Relaxed structures from a DFT study of the aqueous equilibrium [Zr(OH)4(H2O)2] ⇌ [Zr(OH)5(H2O)]⁻ + H⁺

They can include metastable forms and fragments. Learned potentials proposed many of the starting structures.

A dissolved species (9 H, 7 O and 1 Zr atoms, charge -1, singlet), relaxed in B3LYP-D4 in a continuum of water:
17
pbc="F F F"
Zr 0.017 -0.462 0.048
O -1.04 -0.858 1.838
O 0.107 -2.545 0.16
O -1.661 -0.312 -1.159
O 1.633 0.263 1.157
O -1.022 1.619 0.942
O 0.618 1.659 -1.304
O 1.374 -0.797 -1.546
H 0.584 -2.99 -0.553
H 1.475 0.662 2.023
H -0.377 2.317 1.135
H -1.086 -1.784 2.113
H 1.885 -1.607 -1.669
H -0.117 1.957 -1.862
H -2.21 0.477 -1.252
H -1.344 1.315 1.808
H 1.163 1.086 -1.88

A dissolved species (7 H, 6 O and 1 Zr atoms, charge -1, singlet), relaxed in B3LYP-D4 in a continuum of water:
14
pbc="F F F"
Zr 0.26 0.446 -0.158
O 1.803 -0.792 0.517
O -1.657 1.148 -0.432
O -0.006 -1.063 -1.604
O 0.612 1.609 1.528
O 1.217 1.753 -1.404
O -0.993 -1.011 1.332
H 1.894 -1.677 0.137
H -2.495 0.726 -0.198
H -0.788 -0.994 -2.17
H 1.239 1.417 2.238
H 1.33 1.548 -2.343
H -1.876 -1.265 1.02
H -0.541 -1.846 1.535

A dissolved species (7 H, 6 O and 1 Zr atoms, charge -1, singlet), relaxed in B3LYP-D4 in a continuum of water:
14
pbc="F F F"
Zr 0.114 0.308 0.409
O -1.916 0.675 0.105
O 0.211 1.217 2.24
O 0.626 1.943 -0.742
O 0.092 -0.655 -1.826
O -0.457 -1.661 0.862
O 2.057 -0.412 0.568
H -1.377 -1.924 0.72
H -2.618 0.044 0.311
H -0.551 1.704 2.584
H 0.545 2.05 -1.698
H 2.311 -1.332 0.718
H 0.788 -0.335 -2.421
H 0.176 -1.622 -1.828

A dissolved species (5 H, 5 O and 1 Zr atoms, charge -1, singlet), relaxed in B3LYP-D4 in a continuum of water:
11
pbc="F F F"
Zr 0.144 -0.04 0.095
O -1.719 0.749 -0.353
O 0.386 -1.957 0.768
O -0.134 0.643 2.011
O 1.865 1.048 -0.097
O 0.138 -0.615 -1.884
H -0.514 -0.5 -2.587
H 0.491 -2.666 0.117
H -2.18 1.183 0.379
H -0.821 1.123 2.49
H 2.343 1.032 -0.939

A dissolved species (7 H, 6 O and 1 Zr atoms, charge -1, singlet), relaxed in B3LYP-D4 in a continuum of water:
14
pbc="F F F"
Zr -0.048 0.358 0.38
O -2.049 0.682 -0.091
O -0.131 1.298 2.195
O 0.615 1.96 -0.734
O 0.12 -0.626 -1.839
O -0.688 -1.601 0.796
O 1.889 -0.335 0.708
H -0.014 -2.28 0.938
H -2.746 0.021 0.011
H -0.956 1.707 2.492
H 0.857 1.988 -1.669
H 2.118 -1.224 1.01
H 0.894 -0.354 -2.359
H 0.139 -1.596 -1.838

A dissolved species with 12 outer waters (31 H, 18 O and 1 Zr atoms, charge -1, singlet), relaxed in B3LYP-D4 in a continuum of water:
50
pbc="F F F"
Zr 0.148 0.73 0.013
O 1.818 -0.524 0.237
O -1.764 1.62 0.199
O -0.701 -0.248 -1.659
O 0.628 1.712 1.824
O 1.094 2.106 -1.138
O -0.762 -0.941 1.347
H 2.054 -0.703 1.166
H -1.915 2.188 0.973
H -1.321 0.326 -2.149
H 1.27 2.437 1.712
H 1.584 1.809 -1.936
H -1.74 -0.911 1.345
H -0.51 -1.886 1.15
O 4.074 0.206 -1.021
H 3.259 -0.078 -0.519
H 4.606 -0.597 -1.114
O 1.81 -2.835 -1.129
H 1.503 -2.537 -2.011
H 1.881 -1.98 -0.622
O -2.725 1.789 -2.306
H -3.6 1.375 -2.32
H -2.477 1.829 -1.345
O -3.291 0.249 3.481
H -3.421 -0.089 2.567
H -2.789 -0.447 3.931
O 2.045 -0.185 3.164
H 1.496 0.536 2.754
H 1.399 -0.774 3.583
O 2.593 0.926 -3.249
H 3.218 0.646 -2.54
H 2.042 0.129 -3.409
O -1.651 2.546 3.063
H -0.788 2.233 2.688
H -2.171 1.731 3.233
O -0.009 -3.459 0.795
H 0.581 -3.359 0.003
H -0.706 -4.077 0.529
O -3.518 -0.343 0.768
H -3.372 -1.033 0.081
H -2.957 0.425 0.472
O 2.576 3.614 0.573
H 3.435 3.177 0.661
H 2.096 3.086 -0.119
O 0.953 -1.365 -3.378
H 0.476 -1.645 -4.173
H 0.266 -0.949 -2.774
O -2.624 -2.104 -1.229
H -1.86 -1.48 -1.375
H -2.23 -2.876 -0.797

A dissolved species with 12 outer waters (31 H, 18 O and 1 Zr atoms, charge -1, singlet), relaxed in B3LYP-D4 in a continuum of water:
50
pbc="F F F"
Zr 0.958 -0.067 0.411
O 2.411 -1.538 0.668
O -0.915 0.958 0.454
O 0.191 -1.016 -1.29
O 1.413 0.862 2.216
O 2.146 1.194 -0.667
O -0.356 -1.612 1.649
H 2.255 -2.336 1.191
H -1.105 1.467 1.267
H -0.721 -1.017 -1.646
H 0.902 0.67 3.019
H 2.366 0.878 -1.563
H -1.287 -1.577 1.328
H -0.059 -2.558 1.548
O 0.589 -4.08 1.172
H 0.704 -4.007 0.186
H -0.01 -4.829 1.31
O 1.122 3.729 -0.704
H 0.203 3.543 -0.994
H 1.551 2.835 -0.734
O 0.984 3.53 2.098
H 1.24 2.568 2.147
H 0.996 3.716 1.13
O 0.923 -3.604 -1.486
H 0.617 -2.654 -1.436
H 1.888 -3.51 -1.607
O 3.562 -2.458 -1.544
H 4.49 -2.688 -1.388
H 3.215 -2.093 -0.677
O 2.208 -0.521 -3.096
H 1.392 -0.694 -2.563
H 2.845 -1.158 -2.708
O -2.768 -0.891 0.503
H -3.531 -0.629 1.039
H -2.155 -0.09 0.473
O -1.448 2.518 2.799
H -2.197 3.132 2.77
H -0.64 3.052 2.585
O -2.485 -1.161 -2.253
H -2.781 -1.074 -1.321
H -2.601 -0.266 -2.65
O -1.475 2.786 -1.346
H -1.288 2.065 -0.664
H -2.146 3.353 -0.937
O -0.885 0.017 4.014
H -1.187 0.855 3.606
H -0.771 -0.602 3.267
O -2.615 1.366 -3.388
H -2.231 1.933 -2.67
H -3.515 1.7 -3.517

A dissolved species with 12 outer waters (31 H, 18 O and 1 Zr atoms, charge -1, singlet), relaxed in B3LYP-D4 in a continuum of water:
50
pbc="F F F"
Zr -0.09 0.376 0.088
O 1.444 -0.865 0.62
O -2.004 1.312 -0.139
O -0.464 -0.525 -1.788
O -0.036 1.299 1.979
O 1.051 1.856 -0.769
O -1.41 -1.285 1.018
H 1.439 -1.487 1.375
H -2.115 2.137 0.368
H -1.289 -0.267 -2.24
H -0.604 2.08 2.113
H 1.274 1.757 -1.711
H -2.377 -1.19 0.85
H -1.166 -2.24 0.908
O 2.533 1.795 2.687
H 1.587 1.63 2.427
H 3.032 1.145 2.172
O 1.361 0.587 -3.403
H 0.659 0.116 -2.866
H 0.972 0.735 -4.277
O -3.922 -0.439 0.388
H -3.302 0.326 0.197
H -4.429 -0.172 1.169
O 2.871 -2.393 -1.115
H 3.22 -1.813 -1.829
H 2.408 -1.779 -0.487
O -0.492 -3.792 0.667
H -1.115 -4.534 0.651
H -0.203 -3.647 -0.278
O 0.293 -3.136 -1.823
H 1.258 -2.993 -1.671
H -0.062 -2.207 -1.86
O 3.725 -0.737 -3.195
H 4.378 -0.087 -2.894
H 2.886 -0.223 -3.314
O -0.112 -0.519 3.976
H -1.044 -0.683 4.182
H -0.127 0.171 3.255
O -1.666 3.64 1.544
H -0.926 4.021 1.006
H -2.085 4.388 1.994
O -2.794 1.026 -2.677
H -3.67 0.616 -2.641
H -2.568 1.229 -1.726
O 1.128 -2.706 2.773
H 0.507 -3.164 2.173
H 0.603 -2.002 3.222
O 0.478 4.346 0.011
H 0.252 4.86 -0.778
H 0.714 3.434 -0.329

A dissolved species with 12 outer waters (31 H, 18 O and 1 Zr atoms, charge -1, singlet), relaxed in B3LYP-D4 in a continuum of water:
50
pbc="F F F"
Zr 0.25 -0.127 0.079
O 1.905 -1.083 0.887
O -1.617 0.766 -0.192
O 0.152 -1.134 -1.786
O 0.015 0.546 2.085
O 1.35 1.353 -0.783
O -0.939 -2.031 0.714
H 1.932 -1.265 1.841
H -2.018 1.285 0.529
H -0.384 -1.939 -1.815
H -0.819 1.008 2.289
H 0.974 1.896 -1.512
H -1.781 -2.165 0.205
H -0.43 -2.877 0.598
O 0.15 2.724 -2.932
H -0.34 1.919 -3.245
H -0.535 3.311 -2.579
O -2.295 2.298 2.143
H -1.694 3.073 2.279
H -2.961 2.35 2.844
O -0.417 4.281 2.371
H 0.396 3.728 2.529
H -0.485 4.859 3.146
O 2.422 -1.959 -2.944
H 2.161 -2.504 -3.701
H 1.564 -1.616 -2.563
O -3.291 0.024 -2.029
H -2.688 0.386 -1.297
H -4.109 0.541 -1.986
O 0.479 -4.315 0.332
H 1.35 -3.999 -0.03
H 0.085 -4.847 -0.376
O 1.665 2.577 2.745
H 2.314 2.636 2.006
H 1.111 1.782 2.516
O 3.317 2.602 0.493
H 4.05 1.974 0.58
H 2.617 2.113 -0.03
O 2.832 -3.202 -0.454
H 2.56 -2.395 0.068
H 2.773 -2.896 -1.386
O 1.134 -1.157 3.788
H 0.629 -0.508 3.217
H 0.574 -1.946 3.819
O -1.033 0.379 -3.689
H -1.94 0.36 -3.319
H -0.535 -0.189 -3.04
O -3.156 -2.428 -0.813
H -3.326 -1.574 -1.284
H -3.97 -2.615 -0.321

A dissolved species with 12 outer waters (33 H, 19 O and 1 Zr atoms, charge -1, singlet), relaxed in B3LYP-D4 in a continuum of water:
53
pbc="F F F"
Zr 0.016 0.773 0.367
O 1.072 0.291 2.05
O -1.892 1.374 1.079
O -0.848 0.629 -1.585
O 0.227 2.835 0.656
O 1.869 1.142 -0.702
O -1.317 -1.256 1.064
H 1.763 -0.394 2.141
H -2.053 2.33 1.15
H -1.796 0.834 -1.624
H 1.108 3.207 0.487
H 1.754 1.268 -1.66
H -1.981 -1.007 1.742
H -1.829 -1.666 0.324
O 0.866 -1.479 -0.403
H 0.461 -1.729 -1.264
H 1.832 -1.443 -0.547
O -1.784 4.401 1.258
H -1.731 4.602 2.204
H -0.941 3.894 1.052
O 0.841 1.311 -3.504
H 0.11 1.141 -2.84
H 0.655 2.181 -3.887
O 0.324 -2.979 2.501
H 0.063 -3.899 2.35
H -0.263 -2.44 1.919
O -0.661 -1.767 -2.679
H -0.769 -0.825 -2.353
H -0.231 -1.674 -3.558
O 2.915 -1.916 2.224
H 3.171 -1.725 1.3
H 2.073 -2.421 2.184
O -0.24 -0.632 4.246
H -0.162 -1.577 4.023
H 0.224 -0.198 3.481
O -2.776 -0.057 3.16
H -1.952 -0.223 3.671
H -2.502 0.61 2.474
O 3.565 -0.815 -0.313
H 3.016 0.012 -0.501
H 4.149 -0.937 -1.075
O 0.67 -0.973 -5.019
H 0.797 -0.107 -4.558
H 1.562 -1.343 -5.107
O 3.145 3.307 0.119
H 2.732 2.465 -0.24
H 3.322 3.851 -0.661
O -3.806 0.427 -0.63
H -3.553 -0.505 -0.778
H -3.145 0.76 0.03
O -2.774 -2.248 -1.027
H -2.122 -2.28 -1.764
H -3.173 -3.129 -0.976

A dissolved species with 12 outer waters (33 H, 19 O and 1 Zr atoms, charge -1, singlet), relaxed in B3LYP-D4 in a continuum of water:
53
pbc="F F F"
Zr 0.88 -0.182 -0.259
O 2.145 -0.301 1.373
O -0.816 -0.45 0.953
O -0.381 -0.577 -1.917
O 0.723 1.873 -0.245
O 2.547 -0.091 -1.581
O -2.137 -2.813 0.812
H 2.685 -1.066 1.612
H -0.676 -0.221 1.889
H -1.048 0.109 -2.074
H 1.485 2.345 -0.64
H 2.314 -0.245 -2.516
H -1.699 -1.928 0.927
H -2.199 -2.89 -0.17
O 1.248 -2.452 -0.44
H 0.909 -3.088 0.249
H 2.205 -2.646 -0.584
O 0.577 0.558 3.451
H 0.352 1.456 3.107
H 1.214 0.211 2.776
O -1.642 2.905 -0.96
H -1.61 3.306 -1.841
H -0.727 2.552 -0.774
O -2.15 -2.662 -1.968
H -2.976 -2.127 -2.016
H -1.44 -1.969 -1.97
O -3.072 0.687 -0.041
H -2.698 1.491 -0.462
H -2.273 0.243 0.347
O -2.358 4.028 1.443
H -2.344 4.996 1.416
H -2.167 3.742 0.518
O -4.335 -0.935 -1.811
H -4.497 -0.419 -2.615
H -3.879 -0.308 -1.188
O 0.157 2.983 2.202
H -0.735 3.37 2.064
H 0.39 2.608 1.315
O 1.196 -0.798 -4.08
H 0.532 -0.715 -3.341
H 1.013 -0.05 -4.666
O 3.254 2.511 -1.445
H 3.088 1.534 -1.562
H 3.233 2.878 -2.341
O 0.161 -4.085 1.388
H 0.134 -5.011 1.104
H -0.754 -3.728 1.217
O 1.811 0.821 5.88
H 1.287 0.291 6.499
H 1.354 0.713 5.007
O 3.929 -2.304 -0.98
H 3.55 -1.424 -1.265
H 4.238 -2.726 -1.795

A dissolved species with 12 outer waters (33 H, 19 O and 1 Zr atoms, charge -1, singlet), relaxed in B3LYP-D4 in a continuum of water:
53
pbc="F F F"
Zr -0.736 0.839 0.299
O 0.148 0.661 2.154
O -2.64 1.477 1.03
O -1.759 0.304 -1.505
O -0.305 2.793 -0.013
O 0.991 0.155 -0.666
O -1.49 -1.333 0.932
H 0.323 -0.212 2.548
H -2.665 2.393 1.362
H -2.706 0.541 -1.485
H 0.627 3.109 -0.041
H 1.254 0.536 -1.532
H -2.311 -1.239 1.486
H -1.731 -1.878 0.144
O 0.977 -2.493 -1.304
H 0.029 -2.689 -1.435
H 0.979 -1.522 -1.092
O 1.717 1.315 -3.115
H 0.809 1.218 -3.502
H 2.279 0.725 -3.639
O -1.829 -2.336 -1.566
H -1.854 -1.339 -1.694
H -2.649 -2.688 -1.941
O 2.475 -2.919 0.964
H 2.905 -2.034 0.886
H 1.886 -2.94 0.17
O -1.948 4.315 1.483
H -2.453 4.889 0.888
H -1.297 3.844 0.895
O 2.605 1.808 2.22
H 1.674 1.459 2.26
H 3.065 1.093 1.728
O 2.377 3.564 0.134
H 2.853 3.148 -0.601
H 2.517 2.952 0.904
O -4.481 1.167 -0.876
H -5.021 0.402 -0.629
H -3.869 1.311 -0.099
O 0.434 -2.231 2.765
H 1.196 -2.503 2.203
H -0.285 -2.079 2.116
O 3.308 -0.32 0.551
H 2.452 -0.118 0.064
H 4.012 -0.21 -0.105
O -3.592 -0.556 2.434
H -4.474 -0.784 2.104
H -3.351 0.303 1.978
O 4.377 -4.903 0.799
H 3.697 -4.185 0.828
H 4.632 -4.961 -0.133
O -0.877 1.064 -3.879
H -1.042 0.329 -4.488
H -1.23 0.755 -2.99

A dissolved species with 12 outer waters (33 H, 19 O and 1 Zr atoms, charge -1, singlet), relaxed in B3LYP-D4 in a continuum of water:
53
pbc="F F F"
Zr -0.252 0.613 0.053
O 0.734 -0.183 1.646
O -2.123 0.976 0.936
O -1.178 0.627 -1.865
O 0.171 2.602 0.437
O 1.497 0.526 -1.138
O -1.022 -1.595 0.03
H 0.912 -1.131 1.834
H -2.449 1.802 1.351
H -2.149 0.655 -1.828
H 1.033 2.908 0.117
H 1.416 0.993 -1.989
H -1.467 -1.761 0.893
H -1.697 -1.851 -0.652
O 1.627 -1.973 -2.226
H 0.797 -1.929 -2.75
H 1.649 -1.088 -1.777
O 1.503 -3.925 -0.35
H 1.548 -3.213 -1.043
H 2.266 -4.495 -0.525
O -0.845 -1.459 -3.463
H -0.929 -0.619 -2.916
H -0.868 -1.176 -4.389
O 3.153 0.769 2.356
H 2.223 0.485 2.136
H 3.524 1.002 1.473
O -3.112 3.292 2.224
H -2.217 3.694 2.364
H -3.553 3.879 1.591
O 4.006 -1.773 2.88
H 3.772 -0.826 2.688
H 4.699 -1.994 2.24
O -0.527 4.096 2.512
H -0.34 5.019 2.283
H -0.222 3.559 1.722
O 3.889 1.305 -0.27
H 4.541 0.678 -0.618
H 3.005 0.986 -0.62
O 1.494 -2.817 2.188
H 1.543 -3.221 1.29
H 2.415 -2.549 2.408
O 0.419 1.967 -3.55
H -0.281 1.559 -2.973
H 0.431 2.903 -3.301
O -3.949 0.205 -0.877
H -4.657 0.858 -0.964
H -3.349 0.529 -0.146
O -2.952 -2.224 -1.797
H -3.426 -1.383 -1.618
H -2.368 -2.032 -2.562
O -2.483 -1.289 2.362
H -3.399 -1.59 2.266
H -2.458 -0.391 1.929
